Ca2Co2N3 (C2/m)

Ca2Co2N3 was built from Ca2Fe2N3 (C2/m; itself a constructed crystal) by replacing Fe by Co.

Method
PBEsol: plane-wave DFT (Quantum ESPRESSO), gave the structure
MVS: meta-GGA DFT (VASP), at the PBEsol geometry
r2SCAN: meta-GGA DFT (VASP), at the PBEsol geometry

Computing times, on virtual CPUs of a shared Intel Xeon server
Method | k-points | One run
PBEsol (Quantum ESPRESSO) | 12×12×7 | 3.7 min on 16 CPUs
MVS (VASP) | 12×12×7 | not given
r2SCAN (VASP) | 12×12×7 | not given
PBEsol+DMFT (w2dynamics) | 12×12×6 | not given
One run is the wall time to compute the 7-atom cell from scratch, at fixed geometry with those k-points, plus any analysis of its bands, orbitals and charges, which differs between methods. DMFT's k-points and times are for primitive cells, which can have fewer atoms, and one run covers its bands and all the iterations of its loop.

MVS is the meta-GGA “made very simple”, a forerunner of SCAN. The density of states is a broadened average over interpolated bands, and can be 20% or more from the value at the Fermi level itself. The spins were started parallel, and another order may lie lower.

Structure
The crystal is monoclinic (C2/m). Its primitive cell in extended XYZ format, in Å:
7
Lattice="-1.6565 4.9349 0.0299 1.6565 4.9349 0.0299 0 -1.5814 -5.2164" pbc="T T T"
N 0 0 0
N 0 2.616 -1.222
N 0 5.673 -3.935
Ca 0 2.83 -3.591
Ca 0 5.459 -1.565
Co 0 0.187 -4.718
Co 0 8.101 -0.439

Properties
Method | Formation energy (eV/atom) | Spin moment per atom (μB) | Volume per atom (Å³) | Density of states at E_F (states/eV per atom)
PBEsol | −0.539 | 0.16 | 12.16 | 0.67
MVS | n/a | 0.67 | n/a | 0.48
r2SCAN | n/a | 0.47 | n/a | 0.68

It has no band gap in PBEsol, and the states at the Fermi level are mainly Co d and N p. In VASP, PBEsol converged to another spin state. The machine-learned potential SevenNet-0 has no result, as it relaxes the parent to another structure. Dynamical mean-field theory (PBEsol+DMFT in w2dynamics; U = 8.1 eV and J = 0.88 eV on Co d; a static U of 6 eV on N p) describes the paramagnet at 600 K. Such results depend on U and J, and some true Mott insulators stay metals. The paramagnet is a Fermi liquid. It has a mass enhancement of 1.6 and no large unscreened d moment.